Relaxed structures: P63/mmc K3As(10-10) on I-42d CuAlS2(101)

2 cells of K3As(10-10) on 4 of CuAlS2(101), with [0001] along [010]; the film is strained by +3.8% and +1.7% in the plane and −1.2% along its normal. The learned potential PET-MAD placed the film on the substrate, for up to three pairs of terminations. DFT then relaxed up to 6 Å on each side of the interface, with the rest of the substrate held and the rest of the film rigid, and the same atoms of each slab alone.

The interface (32 Al, 20 As, 32 Cu, 60 K and 64 S atoms), relaxed in r2SCAN+rVV10:
208
Lattice="-10.5544 0 0 0 -11.7037 0 0 0 57.6" pbc="T T F"
S -9.227 -10.077 6.966
S -3.95 -10.077 6.966
S -6.588 -4.226 6.966
S -1.311 -4.226 6.966
S -9.247 -6.526 7.898
S -3.97 -6.526 7.898
S -6.609 -0.674 7.898
S -1.332 -0.674 7.898
Al -8.329 -8.5 8.124
Al -3.052 -8.5 8.124
Al -5.691 -2.648 8.124
Al -0.414 -2.648 8.124
Al -10.543 -10.731 8.604
Al -5.266 -10.731 8.604
Al -7.905 -4.879 8.604
Al -2.627 -4.879 8.604
S -6.504 -8.913 9.307
S -1.227 -8.913 9.307
S -9.143 -3.061 9.307
S -3.866 -3.061 9.307
Cu -10.398 -7.129 9.767
Cu -5.121 -7.129 9.767
Cu -7.759 -1.278 9.767
Cu -2.482 -1.278 9.767
S -9.264 -11.287 10.421
S -3.987 -11.287 10.421
S -6.626 -5.435 10.421
S -1.349 -5.435 10.421
Cu -7.958 -9.496 10.97
Cu -2.68 -9.496 10.97
Cu -5.319 -3.644 10.97
Cu -0.042 -3.644 10.97
S -9.222 -7.7 11.647
S -3.945 -7.7 11.647
S -6.584 -1.848 11.647
S -1.307 -1.848 11.647
Al -7.916 -5.949 12.195
Al -2.639 -5.949 12.195
Al -5.277 -0.097 12.195
Al 0 -0.097 12.195
S -6.562 -10.04 12.783
S -1.284 -10.04 12.783
S -9.2 -4.188 12.783
S -3.923 -4.188 12.783
Al -5.277 -8.28 13.372
Al 0 -8.28 13.372
Al -7.916 -2.428 13.372
Al -2.639 -2.428 13.372
S -6.596 -6.535 13.93
S -1.319 -6.535 13.93
S -9.235 -0.683 13.93
S -3.958 -0.683 13.93
Cu -7.916 -10.611 14.55
Cu -2.639 -10.611 14.55
Cu -5.277 -4.759 14.55
Cu 0 -4.759 14.55
S -9.27 -8.85 15.138
S -3.993 -8.85 15.138
S -6.631 -2.999 15.138
S -1.354 -2.999 15.138
Cu -7.916 -7.09 15.727
Cu -2.639 -7.09 15.727
Cu -5.277 -1.238 15.727
Cu 0 -1.238 15.727
S -6.596 -11.166 16.347
S -1.319 -11.166 16.347
S -9.235 -5.314 16.347
S -3.958 -5.314 16.347
Al -5.277 -9.421 16.905
Al 0 -9.421 16.905
Al -7.916 -3.569 16.905
Al -2.639 -3.569 16.905
S -6.562 -7.661 17.494
S -1.284 -7.661 17.494
S -9.2 -1.809 17.494
S -3.923 -1.809 17.494
Al -5.277 -5.9 18.082
Al 0 -5.9 18.082
Al -7.916 -0.048 18.082
Al -2.639 -0.048 18.082
S -9.235 -10.007 18.64
S -3.958 -10.007 18.64
S -6.596 -4.156 18.64
S -1.319 -4.156 18.64
Cu -7.916 -8.231 19.26
Cu -2.639 -8.231 19.26
Cu -5.277 -2.379 19.26
Cu 0 -2.379 19.26
S -9.246 -6.465 19.815
S -3.97 -6.466 19.834
S -6.604 -0.613 19.829
S -1.323 -0.594 19.848
Cu -7.985 -4.659 20.405
Cu -10.511 -10.555 20.502
Cu -5.255 -10.566 20.471
Cu -2.628 -4.726 20.489
S -6.566 -8.777 21.015
S -3.926 -2.909 21.023
S -1.296 -8.763 21.056
S -9.261 -2.885 21.089
Al -5.224 -7.074 21.619
Al -10.502 -7.039 21.584
Al -7.885 -1.17 21.59
Al -2.569 -1.215 21.63
S -6.531 -5.248 22.054
S -9.057 -11.058 22.221
S -3.837 -11.124 22.178
S -1.18 -5.249 22.198
Al -5.193 -3.549 22.79
Al -7.658 -9.357 22.918
Al -2.575 -9.351 22.853
Al -10.534 -3.438 22.914
Cu -3.123 -5.609 23.148
S -9.006 -7.492 23.27
S -6.456 -1.681 23.305
S -3.988 -7.692 23.402
S -1.363 -1.747 23.445
Cu -0.276 -11.441 23.478
Cu -5.637 -11.253 23.473
Cu -8.208 -5.318 23.483
Cu -10.469 -8.735 24.15
Cu -7.964 -2.835 24.287
S -4.409 -4.472 24.597
S -1.482 -10.003 24.711
S -6.566 -9.752 24.796
S -9.545 -4.139 24.827
Cu -4.699 -8.572 25.613
K -1.935 -6.151 25.882
K -3.686 -0.004 25.919
Cu -3.666 -3.305 26.209
K -6.927 -6.35 26.413
K -0.031 -1.769 27.071
K -10.482 -8.885 27.594
As -3.644 -8.307 27.622
K -6.844 -2.421 27.936
As -3.217 -2.356 28.119
K -6.317 -10.178 28.194
K -4.912 -5.462 29.241
As -8.457 -5.29 29.225
As -9.14 -11.31 29.33
K -1.302 -4.905 29.338
K -2.091 -11.274 29.468
K -8.601 -8.236 30.813
K -3.389 -8.29 30.88
K -8.925 -2.428 30.918
K -3.841 -2.351 31.133
K -10.414 -11.19 32.594
K -6.862 -11.174 32.595
As -3.36 -11.182 32.55
K -10.414 -5.338 32.594
K -6.862 -5.322 32.595
As -3.36 -5.33 32.55
K -5.14 -8.273 34.227
K -1.585 -8.242 34.229
K -5.14 -2.421 34.227
K -1.585 -2.391 34.229
As -8.639 -8.254 34.273
As -8.639 -2.402 34.273
K -8.647 -11.179 35.889
K -3.364 -11.184 35.855
K -8.647 -5.327 35.889
K -3.364 -5.332 35.855
K -10.414 -8.264 37.515
As -3.36 -8.256 37.472
K -6.862 -8.248 37.516
K -10.414 -2.412 37.515
K -6.862 -2.396 37.516
As -3.36 -2.404 37.472
K -5.14 -11.199 39.148
K -5.14 -5.347 39.148
As -8.639 -11.18 39.194
K -1.585 -11.168 39.15
As -8.639 -5.328 39.194
K -1.585 -5.316 39.15
K -8.647 -8.253 40.81
K -3.364 -8.258 40.776
K -8.647 -2.401 40.81
K -3.364 -2.406 40.776
K -10.414 -11.19 42.437
K -6.862 -11.174 42.438
As -3.36 -11.182 42.394
K -10.414 -5.338 42.437
K -6.862 -5.322 42.438
As -3.36 -5.33 42.394
As -8.639 -8.254 44.116
K -5.14 -8.273 44.07
K -1.585 -8.242 44.072
As -8.639 -2.402 44.116
K -5.14 -2.421 44.07
K -1.585 -2.391 44.072
K -8.643 -11.176 45.646
K -8.643 -5.325 45.646
K -3.364 -11.187 45.754
K -3.364 -5.335 45.754
K -10.409 -8.252 47.313
K -6.872 -8.248 47.308
K -10.409 -2.401 47.313
K -6.872 -2.396 47.308
As -3.367 -8.262 47.436
As -3.367 -2.41 47.436
As -8.637 -11.172 48.901
As -8.637 -5.32 48.901
K -5.236 -11.183 49.043
K -5.236 -5.331 49.043
K -1.481 -11.166 49.053
K -1.481 -5.314 49.053
K -8.614 -8.244 50.675
K -8.614 -2.392 50.675

The strained slab of P63/mmc K3As(10-10) alone (20 As and 60 K atoms), relaxed in r2SCAN+rVV10:
80
Lattice="-10.5544 0 0 0 -11.7037 0 0 0 38.4" pbc="T T F"
K -3.311 -11.145 6.86
K -3.305 -5.308 6.862
K -10.475 -8.181 8.448
K -6.725 -2.376 8.44
K -6.724 -8.237 8.488
K -10.509 -2.362 8.482
As -3.322 -8.221 8.617
As -3.34 -2.373 8.611
As -8.604 -11.151 10.102
As -8.614 -5.305 10.117
K -5.102 -11.182 10.218
K -1.545 -11.098 10.224
K -5.114 -5.284 10.209
K -1.56 -5.314 10.24
K -8.624 -8.232 11.775
K -8.601 -2.374 11.759
K -3.38 -8.22 11.876
K -3.326 -2.368 11.87
As -3.32 -11.147 13.416
As -3.32 -5.295 13.416
K -10.375 -11.155 13.459
K -6.822 -11.139 13.46
K -10.375 -5.303 13.459
K -6.822 -5.287 13.46
As -8.599 -8.219 15.137
K -5.101 -8.239 15.092
K -1.546 -8.208 15.094
As -8.599 -2.368 15.137
K -5.101 -2.387 15.092
K -1.546 -2.356 15.094
K -3.324 -11.15 16.72
K -3.324 -5.298 16.72
K -8.607 -11.145 16.753
K -8.607 -5.293 16.753
As -3.32 -8.221 18.337
As -3.32 -2.37 18.337
K -10.375 -8.229 18.38
K -6.822 -8.213 18.381
K -10.375 -2.378 18.38
K -6.822 -2.362 18.381
K -5.101 -11.165 20.013
K -1.546 -11.134 20.015
K -5.101 -5.313 20.013
K -1.546 -5.282 20.015
As -8.599 -11.145 20.059
As -8.599 -5.293 20.059
K -3.324 -8.224 21.641
K -3.324 -2.372 21.641
K -8.607 -8.219 21.675
K -8.607 -2.367 21.675
K -10.375 -11.155 23.302
K -6.822 -11.139 23.303
As -3.32 -11.147 23.259
K -10.375 -5.303 23.302
K -6.822 -5.287 23.303
As -3.32 -5.295 23.259
K -5.101 -8.239 24.935
K -1.546 -8.208 24.937
K -5.101 -2.387 24.935
K -1.546 -2.356 24.937
As -8.599 -8.219 24.981
As -8.599 -2.368 24.981
K -8.603 -11.142 26.512
K -8.603 -5.29 26.512
K -3.324 -11.153 26.619
K -3.324 -5.301 26.619
K -10.369 -8.218 28.179
K -6.832 -8.213 28.173
K -10.369 -2.366 28.179
K -6.832 -2.362 28.173
As -3.328 -8.227 28.301
As -3.328 -2.376 28.301
As -8.598 -11.137 29.767
As -8.598 -5.286 29.767
K -5.196 -11.149 29.908
K -1.441 -11.131 29.918
K -5.196 -5.297 29.908
K -1.441 -5.28 29.918
K -8.574 -8.209 31.54
K -8.574 -2.357 31.54

The interface (32 Al, 20 As, 32 Cu, 60 K and 64 S atoms), relaxed in r2SCAN+rVV10:
208
Lattice="-10.5544 0 0 0 -11.7037 0 0 0 57.6" pbc="T T F"
S -6.93 -7.724 6.974
S -1.652 -7.724 6.974
S -9.568 -1.872 6.974
S -4.291 -1.872 6.974
Cu -5.374 -9.02 7.583
Cu -0.097 -9.02 7.583
Cu -8.013 -3.168 7.583
Cu -2.736 -3.168 7.583
Cu -5.603 -6.449 8.212
Cu -0.326 -6.449 8.212
Cu -8.242 -0.597 8.212
Cu -2.965 -0.597 8.212
S -9.125 -10.178 8.513
S -3.848 -10.178 8.513
S -6.486 -4.327 8.513
S -1.209 -4.327 8.513
Al -7.831 -8.316 8.916
Al -2.554 -8.316 8.916
Al -10.469 -2.465 8.916
Al -5.192 -2.465 8.916
S -9.165 -6.591 9.63
S -3.888 -6.591 9.63
S -6.527 -0.739 9.63
S -1.249 -0.739 9.63
Al -5.286 -10.641 10.211
Al -0.009 -10.641 10.211
Al -7.925 -4.789 10.211
Al -2.648 -4.789 10.211
S -6.608 -8.902 10.769
S -1.331 -8.902 10.769
S -9.246 -3.051 10.769
S -3.969 -3.051 10.769
Cu -5.279 -7.133 11.373
Cu -0.001 -7.133 11.373
Cu -7.917 -1.281 11.373
Cu -2.64 -1.281 11.373
S -9.27 -11.23 11.968
S -3.993 -11.23 11.968
S -6.631 -5.378 11.968
S -1.354 -5.378 11.968
Cu -7.916 -9.47 12.556
Cu -2.639 -9.47 12.556
Cu -5.277 -3.618 12.556
Cu 0 -3.618 12.556
S -9.235 -7.693 13.176
S -3.958 -7.693 13.176
S -6.596 -1.842 13.176
S -1.319 -1.842 13.176
Al -7.916 -5.949 13.734
Al -2.639 -5.949 13.734
Al -5.277 -0.097 13.734
Al 0 -0.097 13.734
S -6.562 -10.04 14.323
S -1.284 -10.04 14.323
S -9.2 -4.188 14.323
S -3.923 -4.188 14.323
Al -5.277 -8.28 14.912
Al 0 -8.28 14.912
Al -7.916 -2.428 14.912
Al -2.639 -2.428 14.912
S -6.596 -6.535 15.469
S -1.319 -6.535 15.469
S -9.235 -0.683 15.469
S -3.958 -0.683 15.469
Cu -7.916 -10.611 16.089
Cu -2.639 -10.611 16.089
Cu -5.277 -4.759 16.089
Cu 0 -4.759 16.089
S -9.27 -8.85 16.678
S -3.993 -8.85 16.678
S -6.631 -2.999 16.678
S -1.354 -2.999 16.678
Cu -7.916 -7.09 17.267
Cu -2.639 -7.09 17.267
Cu -5.277 -1.238 17.267
Cu 0 -1.238 17.267
S -6.596 -11.166 17.887
S -1.319 -11.166 17.887
S -9.235 -5.314 17.887
S -3.958 -5.314 17.887
Al -5.277 -9.421 18.444
Al 0 -9.421 18.444
Al -7.916 -3.569 18.444
Al -2.639 -3.569 18.444
S -6.562 -7.661 19.033
S -1.284 -7.661 19.033
S -9.2 -1.809 19.033
S -3.923 -1.809 19.033
Al -10.533 -5.927 19.617
Al -5.227 -5.936 19.64
Al -7.909 -0.049 19.621
Al -2.645 -0.026 19.61
S -6.553 -4.18 20.144
S -1.279 -4.156 20.145
S -9.24 -10.005 20.187
S -3.906 -9.956 20.16
Cu -7.931 -8.231 20.862
Cu -2.531 -8.239 20.935
Cu -5.277 -2.428 20.929
Cu -0.041 -2.345 20.879
S -9.274 -6.455 21.414
S -3.907 -6.424 21.409
S -6.582 -0.583 21.361
S -1.297 -0.483 21.353
Cu -5.124 -10.627 21.967
Cu -7.773 -4.75 22.01
Cu -2.471 -4.671 22.049
Cu -10.537 -10.354 22.091
S -6.435 -8.812 22.46
S -9.061 -2.933 22.472
S -3.765 -2.875 22.586
S -1.419 -8.774 22.871
Al -5.193 -7.032 23.182
Al -0.019 -7.044 23.215
Al -7.841 -1.132 23.168
Al -2.561 -0.979 23.17
Al -0.554 -3.234 23.312
Al -5.801 -3.31 23.432
Al -8.342 -9.11 23.505
S -9.154 -11.133 23.782
S -3.956 -11.116 23.839
S -6.548 -5.359 23.832
S -1.218 -5.274 23.879
S -1.131 -1.673 24.747
Al -2.734 -9.481 24.942
S -9.141 -7.604 24.865
S -6.668 -1.894 24.901
S -4.22 -7.713 25.016
K -3.77 -1.294 26.369
K -1.95 -6.509 26.509
K -9.699 -11.43 26.784
K -5.94 -5.198 26.982
K -9.948 -3.515 27.063
As -2.147 -9.924 27.197
K -5.789 -9.459 27.175
As -2.802 -3.925 28.005
K -10.046 -7.944 28.213
As -8.302 -1.456 29.342
As -7.199 -7.323 29.372
K -1.185 -1.25 29.364
K -3.946 -6.828 29.504
K -4.975 -2.171 29.601
K -2.709 -10.033 30.678
K -8 -4.441 30.732
K -7.795 -10.233 30.791
K -1.946 -4.366 30.995
As -2.641 -7.249 32.524
As -2.641 -1.397 32.524
K -6.143 -7.257 32.568
K -9.696 -7.241 32.567
K -9.696 -1.389 32.567
K -6.143 -1.405 32.568
As -7.92 -10.177 34.246
K -4.422 -10.158 34.201
K -0.867 -10.188 34.203
As -7.92 -4.325 34.246
K -4.422 -4.306 34.201
K -0.867 -4.336 34.203
K -2.645 -7.247 35.828
K -2.645 -1.395 35.828
K -7.928 -7.252 35.862
K -7.928 -1.4 35.862
As -2.641 -10.175 37.446
As -2.641 -4.323 37.446
K -9.696 -10.167 37.489
K -6.143 -10.183 37.49
K -9.696 -4.315 37.489
K -6.143 -4.331 37.49
K -0.867 -7.262 39.124
K -4.422 -7.232 39.122
K -4.422 -1.38 39.122
K -0.867 -1.41 39.124
As -7.92 -7.251 39.168
As -7.92 -1.399 39.168
K -2.645 -10.172 40.75
K -2.645 -4.321 40.75
K -7.928 -10.177 40.784
K -7.928 -4.326 40.784
K -6.143 -7.257 42.411
K -9.696 -7.241 42.41
As -2.641 -7.249 42.367
K -9.696 -1.389 42.41
K -6.143 -1.405 42.411
As -2.641 -1.397 42.367
K -4.422 -10.158 44.044
K -0.867 -10.188 44.046
K -4.422 -4.306 44.044
K -0.867 -4.336 44.046
As -7.92 -10.177 44.089
As -7.92 -4.325 44.089
K -7.924 -7.254 45.62
K -7.924 -1.402 45.62
K -2.645 -7.243 45.728
K -2.645 -1.391 45.728
K -9.69 -10.178 47.287
K -6.153 -10.183 47.282
K -9.69 -4.326 47.287
K -6.153 -4.331 47.282
As -2.648 -10.169 47.41
As -2.648 -4.317 47.41
As -7.919 -7.259 48.875
As -7.919 -1.407 48.875
K -0.762 -7.265 49.027
K -4.517 -7.247 49.017
K -4.517 -1.396 49.017
K -0.762 -1.413 49.027
K -7.895 -10.187 50.649
K -7.895 -4.335 50.649
